Relaxed structures from a DFT study of a Ga vacancy near the interface of Al2O3 on GaN(0001)

They can include metastable forms and reference structures, such as a clean host or a free molecule. Learned potentials proposed many of the starting structures, and made any amorphous part.

A periodic cell (Al52Ga74H4N75O79, net moment 1 μB), relaxed in HSE06:
284
Lattice="11.4785 0 0 -0.4415 11.47 0 -0.3313 -0.3754 23.6772" pbc="T T T"
N 7.86 5.497 0.042
N 0.791 10.089 0.038
N 8.741 2.452 0.114
N 2.521 4.003 0.074
N 10.955 4.783 0.122
N 6.96 8.553 0.149
N 6.538 0.167 0.239
N 0.333 1.686 0.198
N 4.745 6.266 0.169
N 1.677 7.063 0.25
N 3.904 9.369 0.184
N 10.043 7.835 0.287
N 9.153 10.886 0.283
Ga 5.16 1.478 0.674
Ga 2.155 2.193 0.701
Ga 7.353 3.733 0.664
Ga 4.308 4.463 0.737
Ga 2.543 10.628 0.743
Ga 10.473 3.008 0.773
Ga 1.224 5.243 0.8
Ga 9.581 6.006 0.792
Ga 6.555 6.754 0.767
Ga 3.473 7.58 0.805
Ga 0.337 8.359 0.834
Ga 5.669 9.822 0.839
Ga 10.961 11.335 0.803
Ga 8.299 0.726 0.857
Ga 8.677 9.08 0.893
N 5.185 1.438 2.665
N 2.109 2.202 2.672
N 10.499 2.976 2.725
N 7.392 3.721 2.662
N 4.304 4.481 2.697
N 1.228 5.266 2.744
N 9.618 6.02 2.74
N 6.529 6.785 2.733
N 3.431 7.571 2.74
N 2.539 10.625 2.707
N 10.949 11.374 2.743
N 8.287 0.688 2.782
N 0.353 8.334 2.768
N 8.716 9.083 2.809
N 5.65 9.844 2.768
Ga 3.431 0.937 3.34
Ga 5.639 3.211 3.322
Ga 7.836 5.502 3.313
Ga 4.764 6.275 3.3
Ga 6.507 0.172 3.377
Ga 0.349 1.697 3.359
Ga 8.723 2.48 3.369
Ga 2.547 3.976 3.354
Ga 10.94 4.754 3.385
Ga 1.672 7.05 3.39
Ga 10.054 7.809 3.389
Ga 3.873 9.362 3.37
Ga 0.795 10.116 3.402
Ga 9.174 10.872 3.409
Ga 6.953 8.552 3.488
N 8.021 5.348 5.233
N 4.504 6.219 5.221
N 6.51 0.191 5.324
N 3.42 0.944 5.303
N 0.345 1.698 5.318
N 8.742 2.461 5.329
N 5.639 3.218 5.291
N 2.531 3.975 5.317
N 10.953 4.752 5.343
N 1.655 7.053 5.342
N 10.069 7.819 5.34
N 3.864 9.374 5.324
N 0.788 10.116 5.347
N 6.978 8.634 5.37
N 9.199 10.885 5.353
Ga 4.306 4.446 5.944
Ga 11.389 -0.08 5.993
Ga 8.287 0.661 5.958
Ga 5.183 1.435 5.95
Ga 2.095 2.196 5.975
Ga 10.508 2.966 5.977
Ga 7.386 3.692 5.973
Ga 1.233 5.267 5.986
Ga 9.649 6.058 5.981
Ga 3.406 7.624 5.967
Ga 0.337 8.339 5.988
Ga 8.706 9.076 5.971
Ga 5.661 9.838 5.957
Ga 2.546 10.64 5.975
N 8.296 0.673 7.917
N 5.173 1.463 7.899
N 2.098 2.206 7.938
N 10.522 2.959 7.941
N 7.414 3.737 7.908
N 4.313 4.509 7.873
N 9.623 6.03 7.921
N 3.421 7.59 7.904
N 0.349 8.322 7.944
N 8.781 9.104 7.932
N 5.627 9.902 7.915
N 2.535 10.638 7.927
N -0.066 -0.085 7.952
N 1.225 5.268 7.96
N 6.547 6.828 8.118
Ga 8.745 2.449 8.541
Ga 5.635 3.237 8.518
Ga 2.567 3.98 8.549
Ga 4.731 6.299 8.473
Ga 6.994 8.674 8.503
Ga 3.87 9.381 8.546
Ga 6.511 0.215 8.555
Ga 3.423 0.938 8.587
Ga 0.352 1.675 8.632
Ga 10.917 4.751 8.581
Ga 7.883 5.504 8.559
Ga 1.671 7.066 8.579
Ga 10.068 7.803 8.592
Ga 0.794 10.093 8.616
Ga 9.204 10.889 8.577
N 5.635 3.265 10.437
N 4.784 6.327 10.405
N 6.997 8.689 10.448
N 6.49 0.263 10.506
N 3.401 0.936 10.543
N 8.745 2.466 10.476
N 2.604 3.986 10.507
N 7.826 5.535 10.523
N 10.076 7.761 10.545
N 3.856 9.387 10.485
N 9.226 10.898 10.528
N 0.35 1.646 10.629
N 10.882 4.752 10.554
N 1.702 7.037 10.561
N 0.808 10.027 10.582
Ga 1.228 5.226 11.009
Ga 10.478 2.937 11.145
Ga 7.396 3.724 11.056
Ga 4.381 4.565 11.075
Ga 6.522 6.887 11.054
Ga 3.494 7.599 11.084
Ga 8.782 9.122 11.093
Ga 5.636 9.936 11.062
Ga 8.286 0.682 11.169
Ga 5.15 1.53 11.171
Ga 2.126 2.224 11.209
Ga 2.542 10.623 11.213
Ga 9.544 6.03 11.277
Ga 0.344 8.246 11.257
Ga -0.504 11.279 11.298
H 8.327 0.65 12.709
O 1.095 5.039 12.839
O 6.597 7.397 12.822
O 4.797 1.947 12.94
O 7.316 3.377 12.877
O 4.762 4.782 12.921
O 3.893 7.512 12.882
O 9.087 8.97 12.922
O 5.338 10 12.878
O 1.839 2.471 13.047
O 10.394 3.013 13.081
O 9.04 6.142 13.136
O -0.237 10.715 13.095
O 2.563 10.844 13.1
O 0.233 7.86 13.167
Al 5.6 3.311 13.748
Al 8.151 7.681 13.659
Al 0.508 3.599 13.792
Al 5.308 8.385 13.802
Al 8.722 2.908 13.887
Al 4.033 6.08 13.916
Al 0.837 6.384 13.945
Al 4.171 10.888 13.941
Al 10.578 9.213 14.07
Al 1.133 11.146 14.313
Al 2.836 2.408 14.535
O 8.653 1.336 14.752
O -0.29 5.238 14.828
O 2.433 6.207 14.758
O 6.976 8.624 14.847
Al 9.337 5.744 14.918
O 5.526 0.475 15.009
O 4.12 3.592 15.005
O 4.261 9.419 14.974
O 5.093 6.869 15.051
O 9.644 7.629 15.105
O 0.415 0.791 15.175
O 3.035 0.756 15.229
O 6.653 2.981 15.226
O 8.971 4.027 15.18
O 0.71 9.634 15.238
O 9.448 10.254 15.214
Al 10.144 0.509 15.369
O 1.35 3.151 15.36
Al 7.019 1.175 15.586
O 7.527 5.946 15.665
Al 7.97 9.641 15.934
Al 6.506 7.329 16.121
Al 7.462 4.225 16.291
Al 4.496 0.843 16.5
Al 2.422 6.493 16.508
O 7.256 11.093 16.545
Al 0.623 1.978 16.637
Al -0.16 5.068 16.631
Al 4.345 3.959 16.734
Al 4.071 9.158 16.662
O 10.327 1.45 16.838
O 2.585 8.219 16.841
O 0.748 6.499 16.891
Al 0.974 9.097 16.891
O 9.73 5.827 16.959
Al 9.616 7.611 17.024
O 7.969 8.28 17.078
O 6.148 1.432 17.2
O 3.816 2.367 17.294
O 5.326 8.053 17.349
O 5.921 4.517 17.375
O 3.231 5.217 17.414
O 10.766 8.9 17.439
O -0.008 3.56 17.509
O 3.975 10.753 17.458
O 8.507 3.822 17.772
Al 9.558 2.459 18.026
Al 7.148 0.359 18.067
O 1.498 1.398 18.124
O 1.548 9.855 18.474
O 8.494 1.181 18.749
Al 9.061 5.358 18.698
Al 3.303 2.326 18.984
O 9.694 7.216 18.999
Al 5.067 7.682 19.066
Al 10.271 9.31 19.12
Al 1.528 -0.019 19.207
Al 5.89 4.642 19.203
O 5.905 10.794 19.245
O -0.635 11.025 19.315
Al 0.307 3.469 19.383
O 2.133 3.68 19.354
O 10.706 4.961 19.448
Al 2.926 5.324 19.376
O 4.646 6.015 19.42
O 3.74 8.816 19.421
O 8.68 10.121 19.362
Al 4.086 10.654 19.356
O 10.555 2.201 19.502
O 1.67 6.646 19.459
O 3.389 0.603 19.596
Al 9.855 0.504 19.681
O 4.806 3.278 19.677
O 7.535 5.203 19.707
Al 1.935 8.45 19.652
Al -0.202 6.667 19.815
O 6.489 8.103 19.942
Al 7.109 9.691 19.872
O 0.108 8.501 20.081
O 1.578 -0.28 21.137
O 6.733 2.103 21.347
O 0.533 3.627 21.307
O 3.045 5.136 21.302
O 3.972 10.624 21.319
O 9.314 0.629 21.412
O 3.399 2.284 21.544
O 5.803 4.778 21.533
O 2.034 8.656 21.469
Al 5.238 2.946 21.559
O 8.961 3.858 21.588
O 10.774 6.317 21.555
O 7.239 9.758 21.639
Al 3.16 0.456 21.677
Al 7.601 5.13 21.653
O 8.015 6.921 21.727
O 4.823 7.644 21.743
O 10.025 9.264 21.741
Al 0.473 9.596 21.768
Al 8.344 2.135 21.905
Al 2.232 3.643 21.86
Al 10.605 4.519 21.916
Al 6.627 8.07 21.892
Al 4.476 5.898 21.983
Al 3.66 9.008 22.008
Al 9.623 7.528 22.141
Al 8.762 10.476 22.143
H 6.245 -0.244 22.898
H -0.023 1.29 22.857
H 1.335 6.713 22.909
N 5.257 2.86 23.645
N 3.09 0.512 23.651

A periodic cell (Al52Ga74H4N75O79, charge -1, net moment 2 μB), relaxed in HSE06:
284
Lattice="11.4785 0 0 -0.4415 11.47 0 -0.3313 -0.3754 23.6772" pbc="T T T"
N 7.86 5.496 0.036
N 0.79 10.088 0.037
N 8.742 2.453 0.113
N 2.52 4.003 0.074
N 10.956 4.783 0.125
N 6.959 8.555 0.148
N 6.538 0.174 0.235
N 0.333 1.687 0.201
N 4.744 6.265 0.157
N 1.678 7.061 0.248
N 3.902 9.369 0.179
N 10.045 7.834 0.284
N 9.153 10.888 0.281
Ga 5.156 1.484 0.68
Ga 2.155 2.196 0.712
Ga 7.351 3.733 0.668
Ga 4.308 4.468 0.749
Ga 2.543 10.627 0.747
Ga 10.473 3.009 0.782
Ga 1.226 5.244 0.811
Ga 9.579 6.005 0.798
Ga 6.546 6.748 0.767
Ga 3.477 7.574 0.816
Ga 0.342 8.355 0.84
Ga 5.663 9.829 0.828
Ga 10.963 11.337 0.806
Ga 8.298 0.729 0.86
Ga 8.683 9.081 0.883
N 5.181 1.438 2.664
N 2.107 2.203 2.676
N 10.496 2.976 2.729
N 7.389 3.721 2.658
N 4.305 4.479 2.689
N 1.228 5.266 2.747
N 9.614 6.019 2.74
N 6.52 6.779 2.722
N 3.429 7.575 2.733
N 2.534 10.626 2.707
N 10.946 11.375 2.744
N 8.284 0.689 2.783
N 0.349 8.333 2.769
N 8.717 9.086 2.802
N 5.643 9.851 2.757
Ga 3.427 0.938 3.349
Ga 5.631 3.219 3.334
Ga 7.826 5.502 3.32
Ga 6.501 0.179 3.377
Ga 0.35 1.7 3.368
Ga 8.718 2.486 3.38
Ga 2.556 3.981 3.377
Ga 10.942 4.756 3.396
Ga 4.743 6.268 3.405
Ga 1.682 7.048 3.409
Ga 10.055 7.804 3.395
Ga 6.94 8.54 3.386
Ga 3.862 9.352 3.376
Ga 0.792 10.113 3.408
Ga 9.172 10.877 3.408
N 8.029 5.346 5.231
N 6.506 0.19 5.324
N 3.415 0.933 5.306
N 0.338 1.693 5.322
N 8.735 2.46 5.333
N 5.633 3.219 5.29
N 2.528 3.96 5.325
N 10.95 4.751 5.346
N 4.637 6.257 5.256
N 1.64 7.056 5.348
N 10.062 7.816 5.344
N 7.02 8.817 5.289
N 3.851 9.361 5.323
N 0.776 10.112 5.349
N 9.188 10.885 5.354
Ga 4.327 4.548 5.919
Ga 3.469 7.536 5.942
Ga 11.391 -0.077 6.002
Ga 8.281 0.673 5.972
Ga 5.171 1.458 5.955
Ga 2.098 2.202 5.981
Ga 10.504 2.968 5.983
Ga 7.371 3.708 5.982
Ga 1.246 5.265 5.984
Ga 9.646 6.049 6.004
Ga 0.351 8.325 5.997
Ga 8.782 9.093 6.019
Ga 5.583 9.886 5.995
Ga 2.538 10.625 5.98
N 8.294 0.675 7.924
N 5.175 1.459 7.902
N 2.098 2.204 7.943
N 10.521 2.956 7.945
N 7.415 3.741 7.913
N 4.318 4.515 7.871
N 9.628 6.027 7.932
N 3.429 7.582 7.9
N 8.784 9.106 7.947
N 5.629 9.896 7.923
N 2.534 10.634 7.93
N -0.071 -0.087 7.957
N 1.224 5.263 7.961
N 6.58 6.84 7.992
N 0.351 8.319 7.951
Ga 4.831 6.325 8.424
Ga 8.736 2.463 8.544
Ga 5.63 3.251 8.508
Ga 2.587 3.99 8.536
Ga 7.826 5.566 8.533
Ga 6.978 8.592 8.5
Ga 3.864 9.358 8.542
Ga 6.51 0.21 8.562
Ga 3.424 0.936 8.585
Ga 0.354 1.677 8.631
Ga 10.916 4.752 8.581
Ga 1.694 7.059 8.568
Ga 10.071 7.793 8.6
Ga 0.794 10.088 8.617
Ga 9.197 10.89 8.589
N 5.633 3.263 10.439
N 4.775 6.326 10.399
N 6.488 0.265 10.512
N 3.4 0.933 10.544
N 8.744 2.463 10.482
N 2.603 3.982 10.505
N 7.831 5.529 10.532
N 7.001 8.705 10.459
N 3.855 9.384 10.487
N 9.226 10.901 10.536
N 0.349 1.644 10.632
N 10.885 4.749 10.559
N 1.699 7.035 10.562
N 10.074 7.762 10.553
N 0.807 10.026 10.585
Ga 1.232 5.223 11.001
Ga 6.518 6.887 11.012
Ga 10.477 2.937 11.139
Ga 7.394 3.733 11.051
Ga 4.382 4.578 11.058
Ga 3.5 7.586 11.07
Ga 8.775 9.123 11.092
Ga 5.638 9.933 11.057
Ga 8.283 0.684 11.171
Ga 5.147 1.535 11.169
Ga 2.127 2.225 11.198
Ga 2.545 10.619 11.208
Ga 9.535 6.023 11.267
Ga 0.346 8.241 11.251
Ga -0.503 11.278 11.297
H 8.326 0.65 12.712
O 1.096 5.032 12.838
O 6.579 7.391 12.809
O 7.311 3.369 12.879
O 4.75 4.773 12.926
O 3.876 7.516 12.886
O 9.081 8.967 12.928
O 5.334 10.001 12.878
O 4.791 1.938 12.95
O 1.839 2.462 13.045
O 10.395 3.008 13.085
O 9.036 6.146 13.143
O -0.242 10.708 13.098
O 2.56 10.845 13.103
O 0.231 7.859 13.17
Al 8.13 7.675 13.635
Al 5.598 3.311 13.742
Al 0.513 3.59 13.784
Al 5.299 8.38 13.786
Al 8.723 2.908 13.882
Al 4.028 6.08 13.907
Al 0.836 6.38 13.936
Al 4.171 10.888 13.936
Al 10.572 9.201 14.065
Al 1.13 11.14 14.307
Al 2.842 2.402 14.524
O 8.651 1.339 14.757
O -0.292 5.243 14.831
O 2.428 6.202 14.76
O 6.974 8.616 14.843
Al 9.336 5.749 14.912
O 5.524 0.47 15.014
O 4.119 3.581 15.013
O 4.259 9.417 14.972
O 5.086 6.864 15.053
O 9.656 7.63 15.115
O 0.414 0.789 15.169
O 3.032 0.758 15.238
O 6.647 2.98 15.231
O 8.969 4.029 15.179
O 0.714 9.635 15.244
O 9.448 10.251 15.216
Al 10.143 0.506 15.362
O 1.351 3.148 15.358
Al 7.015 1.176 15.584
O 7.526 5.944 15.674
Al 7.969 9.636 15.926
Al 6.5 7.326 16.114
Al 7.463 4.223 16.291
Al 4.492 0.841 16.5
Al 2.421 6.485 16.508
O 7.253 11.087 16.541
Al 0.625 1.97 16.629
Al -0.165 5.061 16.629
Al 4.348 3.952 16.736
Al 4.069 9.153 16.657
O 10.329 1.439 16.837
O 2.582 8.213 16.845
O 0.753 6.479 16.914
Al 0.976 9.101 16.893
O 9.729 5.827 16.967
Al 9.617 7.612 17.017
O 7.97 8.281 17.078
O 6.147 1.428 17.202
O 3.819 2.363 17.306
O 5.326 8.052 17.348
O 5.923 4.512 17.382
O 3.237 5.215 17.417
O 10.771 8.895 17.445
O -0.019 3.55 17.506
O 3.973 10.748 17.458
O 8.509 3.817 17.772
Al 9.566 2.457 18.02
Al 7.15 0.354 18.062
O 1.49 1.39 18.12
O 1.551 9.854 18.478
O 8.497 1.178 18.743
Al 9.063 5.357 18.696
Al 3.314 2.327 18.996
O 9.695 7.221 19.006
Al 5.067 7.681 19.064
Al 10.268 9.3 19.124
Al 1.526 -0.02 19.207
Al 5.894 4.641 19.209
O 5.905 10.793 19.244
O 2.133 3.677 19.347
O -0.636 11.017 19.319
Al 0.308 3.466 19.38
O 10.71 4.96 19.443
Al 2.927 5.32 19.373
O 4.647 6.015 19.422
O 3.741 8.814 19.422
O 8.678 10.118 19.361
Al 4.084 10.652 19.353
O 10.556 2.197 19.503
O 1.674 6.644 19.466
O 3.388 0.601 19.595
Al 9.855 0.5 19.678
O 4.81 3.277 19.684
O 7.54 5.203 19.708
Al 1.937 8.448 19.653
Al -0.199 6.663 19.813
O 6.49 8.101 19.94
Al 7.109 9.69 19.869
O 0.111 8.498 20.083
O 1.577 -0.28 21.137
O 6.737 2.104 21.345
O 0.535 3.627 21.305
O 3.048 5.13 21.297
O 3.971 10.624 21.317
O 9.313 0.628 21.409
O 3.396 2.282 21.538
O 5.807 4.78 21.527
O 2.035 8.657 21.468
Al 5.242 2.946 21.569
O 8.965 3.857 21.587
O 10.775 6.313 21.553
O 7.239 9.757 21.636
Al 3.158 0.455 21.682
Al 7.604 5.13 21.657
O 8.017 6.923 21.724
O 4.824 7.645 21.739
O 10.024 9.263 21.737
Al 0.474 9.595 21.77
Al 8.347 2.136 21.907
Al 2.232 3.642 21.867
Al 10.609 4.517 21.923
Al 6.627 8.069 21.893
Al 4.476 5.897 21.979
Al 3.66 9.008 22.008
Al 9.626 7.525 22.139
Al 8.762 10.476 22.142
H 6.245 -0.232 22.894
H -0.021 1.293 22.859
H 1.336 6.709 22.907
N 5.255 2.863 23.638
N 3.089 0.513 23.651

A periodic cell (Al52Ga74H4N75O79, charge -2, net moment 1 μB), relaxed in HSE06:
284
Lattice="11.4785 0 0 -0.4415 11.47 0 -0.3313 -0.3754 23.6772" pbc="T T T"
N 7.868 5.496 0.024
N 0.794 10.089 0.037
N 8.749 2.453 0.112
N 2.525 4.003 0.074
N 10.963 4.781 0.126
N 6.964 8.554 0.145
N 6.543 0.174 0.235
N 0.338 1.687 0.204
N 4.749 6.265 0.155
N 1.683 7.06 0.247
N 3.907 9.369 0.18
N 10.051 7.836 0.277
N 9.158 10.888 0.281
Ga 5.164 1.486 0.687
Ga 2.159 2.197 0.721
Ga 7.359 3.738 0.684
Ga 10.476 3.01 0.793
Ga 4.315 4.47 0.756
Ga 1.23 5.244 0.821
Ga 9.581 6.005 0.809
Ga 6.556 6.743 0.781
Ga 3.482 7.572 0.823
Ga 0.346 8.354 0.845
Ga 5.67 9.828 0.834
Ga 2.548 10.628 0.754
Ga 10.966 11.337 0.814
Ga 8.304 0.731 0.868
Ga 8.688 9.079 0.888
N 7.392 3.72 2.65
N 5.185 1.439 2.664
N 2.111 2.204 2.679
N 10.499 2.977 2.732
N 4.311 4.48 2.689
N 9.626 6.023 2.731
N 6.53 6.772 2.716
N 3.434 7.576 2.734
N 2.538 10.628 2.709
N 10.949 11.374 2.748
N 8.288 0.689 2.785
N 1.235 5.265 2.75
N 0.355 8.334 2.769
N 8.72 9.085 2.8
N 5.648 9.85 2.759
Ga 5.644 3.225 3.341
Ga 6.506 0.178 3.381
Ga 3.432 0.94 3.356
Ga 0.35 1.703 3.375
Ga 8.716 2.495 3.398
Ga 2.565 3.986 3.386
Ga 10.939 4.762 3.412
Ga 7.845 5.495 3.415
Ga 4.761 6.271 3.414
Ga 1.687 7.047 3.415
Ga 10.057 7.796 3.401
Ga 6.945 8.523 3.389
Ga 3.867 9.351 3.38
Ga 0.794 10.111 3.413
Ga 9.172 10.874 3.415
N 6.506 0.187 5.327
N 3.421 0.933 5.311
N 0.343 1.687 5.326
N 8.74 2.435 5.341
N 5.645 3.222 5.29
N 2.543 3.956 5.331
N 7.973 5.413 5.256
N 4.603 6.263 5.256
N 10.064 7.806 5.344
N 7.015 8.825 5.286
N 3.847 9.364 5.326
N 10.983 4.745 5.352
N 1.634 7.06 5.351
N 0.777 10.109 5.353
N 9.187 10.871 5.358
Ga 7.409 3.792 5.942
Ga 4.346 4.552 5.917
Ga 3.454 7.539 5.944
Ga 11.388 -0.08 5.998
Ga 8.284 0.673 5.972
Ga 5.183 1.472 5.953
Ga 2.101 2.204 5.978
Ga 10.498 2.974 5.971
Ga 1.251 5.261 5.982
Ga 9.577 6.006 5.957
Ga 0.336 8.316 5.995
Ga 8.781 9.073 6.013
Ga 5.58 9.886 5.996
Ga 2.536 10.628 5.981
N 8.291 0.672 7.929
N 5.172 1.464 7.904
N 2.096 2.204 7.945
N 10.518 2.955 7.944
N 7.414 3.743 7.907
N 4.317 4.518 7.875
N 9.624 6.025 7.921
N 3.417 7.587 7.907
N 8.777 9.105 7.946
N 5.621 9.903 7.927
N 2.53 10.636 7.933
N -0.074 -0.087 7.957
N 1.226 5.264 7.966
N 0.343 8.32 7.954
N 6.555 6.854 8.072
Ga 4.815 6.328 8.435
Ga 8.728 2.47 8.529
Ga 5.638 3.258 8.498
Ga 2.587 3.991 8.531
Ga 7.819 5.569 8.503
Ga 6.971 8.603 8.505
Ga 3.86 9.359 8.543
Ga 6.506 0.216 8.561
Ga 3.424 0.939 8.58
Ga 0.348 1.68 8.622
Ga 10.907 4.757 8.564
Ga 1.684 7.06 8.565
Ga 10.061 7.783 8.585
Ga 0.788 10.087 8.611
Ga 9.193 10.888 8.582
N 5.626 3.266 10.441
N 4.752 6.325 10.416
N 6.48 0.272 10.517
N 3.396 0.933 10.545
N 8.738 2.465 10.479
N 2.597 3.98 10.506
N 7.826 5.529 10.531
N 10.066 7.764 10.55
N 6.997 8.722 10.47
N 3.85 9.386 10.492
N 9.223 10.903 10.535
N 0.343 1.643 10.63
N 10.88 4.75 10.555
N 1.689 7.037 10.565
N 0.803 10.027 10.584
Ga 7.39 3.737 11.043
Ga 1.224 5.222 10.992
Ga 6.51 6.891 10.977
Ga 10.47 2.939 11.128
Ga 4.373 4.577 11.06
Ga 3.488 7.588 11.075
Ga 8.771 9.127 11.087
Ga 5.633 9.94 11.06
Ga 8.28 0.688 11.164
Ga 5.14 1.541 11.169
Ga 2.12 2.225 11.188
Ga 0.336 8.241 11.243
Ga 2.54 10.621 11.204
Ga 9.526 6.022 11.252
Ga -0.508 11.279 11.29
H 8.325 0.649 12.707
O 1.094 5.028 12.836
O 6.558 7.39 12.795
O 7.304 3.366 12.879
O 4.739 4.77 12.935
O 3.857 7.524 12.896
O 9.072 8.964 12.928
O 5.325 10.007 12.884
O 4.775 1.941 12.958
O 1.837 2.455 13.04
O 10.393 3.006 13.083
O 9.026 6.149 13.145
O -0.25 10.7 13.095
O 2.553 10.846 13.104
O 0.226 7.856 13.171
Al 8.108 7.67 13.612
Al 5.595 3.313 13.742
Al 0.515 3.581 13.776
Al 5.288 8.382 13.779
Al 8.721 2.911 13.875
Al 4.02 6.084 13.907
Al 0.831 6.375 13.93
Al 4.162 10.891 13.941
Al 10.563 9.19 14.062
Al 1.122 11.134 14.298
Al 2.851 2.395 14.511
O 8.647 1.341 14.754
O -0.296 5.246 14.832
O 2.42 6.2 14.764
O 6.971 8.611 14.837
Al 9.332 5.756 14.909
O 5.521 0.471 15.017
O 4.119 3.574 15.022
O 4.253 9.418 14.976
O 5.08 6.864 15.053
O 9.667 7.632 15.121
O 0.41 0.788 15.155
O 3.034 0.757 15.24
O 6.645 2.981 15.234
O 8.965 4.032 15.174
O 0.715 9.637 15.246
O 9.446 10.25 15.212
Al 10.14 0.505 15.352
O 1.354 3.143 15.351
Al 7.013 1.177 15.583
O 7.521 5.943 15.675
Al 7.968 9.631 15.918
Al 6.497 7.325 16.11
Al 7.463 4.222 16.291
Al 4.49 0.842 16.504
Al 2.414 6.48 16.511
O 7.25 11.082 16.535
Al 0.626 1.964 16.619
Al -0.173 5.057 16.628
Al 4.35 3.948 16.742
Al 4.065 9.15 16.659
O 10.327 1.433 16.827
O 2.577 8.21 16.846
O 0.751 6.465 16.932
Al 0.976 9.109 16.895
O 9.723 5.828 16.966
Al 9.62 7.614 17.017
O 7.97 8.28 17.073
O 6.15 1.425 17.204
O 3.824 2.361 17.322
O 5.325 8.051 17.347
O 5.926 4.508 17.389
O 3.241 5.214 17.417
O 10.773 8.898 17.447
O -0.025 3.541 17.498
O 3.974 10.746 17.458
O 8.513 3.814 17.77
Al 9.575 2.456 18.014
Al 7.156 0.349 18.059
O 1.477 1.374 18.104
O 1.554 9.855 18.479
O 8.503 1.176 18.736
Al 9.067 5.355 18.694
Al 3.341 2.334 19.02
O 9.698 7.223 19.004
Al 5.07 7.681 19.065
Al 10.268 9.295 19.13
Al 1.526 -0.019 19.205
Al 5.902 4.644 19.219
O 5.907 10.792 19.242
O 2.139 3.674 19.338
O 8.677 10.117 19.349
O -0.635 11.011 19.327
Al 0.313 3.464 19.376
O 10.72 4.961 19.425
Al 2.932 5.319 19.374
O 4.651 6.014 19.418
O 3.743 8.814 19.415
Al 4.086 10.652 19.354
O 10.561 2.195 19.499
O 1.683 6.644 19.47
O 3.389 0.601 19.589
Al 9.857 0.499 19.677
O 4.824 3.278 19.692
O 7.549 5.205 19.707
Al 1.94 8.448 19.654
Al -0.193 6.661 19.808
O 6.493 8.101 19.936
Al 7.111 9.689 19.869
O 0.117 8.492 20.08
O 1.581 -0.279 21.136
O 6.746 2.106 21.34
O 0.541 3.632 21.298
O 3.056 5.125 21.293
O 3.973 10.624 21.313
O 9.314 0.626 21.405
O 3.395 2.281 21.526
O 5.814 4.785 21.518
O 10.776 6.309 21.544
O 2.04 8.661 21.466
Al 5.254 2.948 21.585
O 8.975 3.856 21.581
O 7.244 9.758 21.633
Al 3.16 0.454 21.69
Al 7.613 5.132 21.67
O 8.023 6.927 21.717
O 4.826 7.647 21.732
O 10.027 9.265 21.726
Al 0.479 9.598 21.776
Al 8.353 2.137 21.913
Al 2.236 3.643 21.874
Al 10.615 4.515 21.933
Al 6.632 8.069 21.898
Al 4.481 5.898 21.984
Al 3.664 9.009 22.014
Al 9.632 7.525 22.138
Al 8.766 10.477 22.146
H 6.251 -0.23 22.895
H -0.017 1.293 22.863
H 1.34 6.706 22.907
N 5.26 2.865 23.632
N 3.094 0.515 23.651
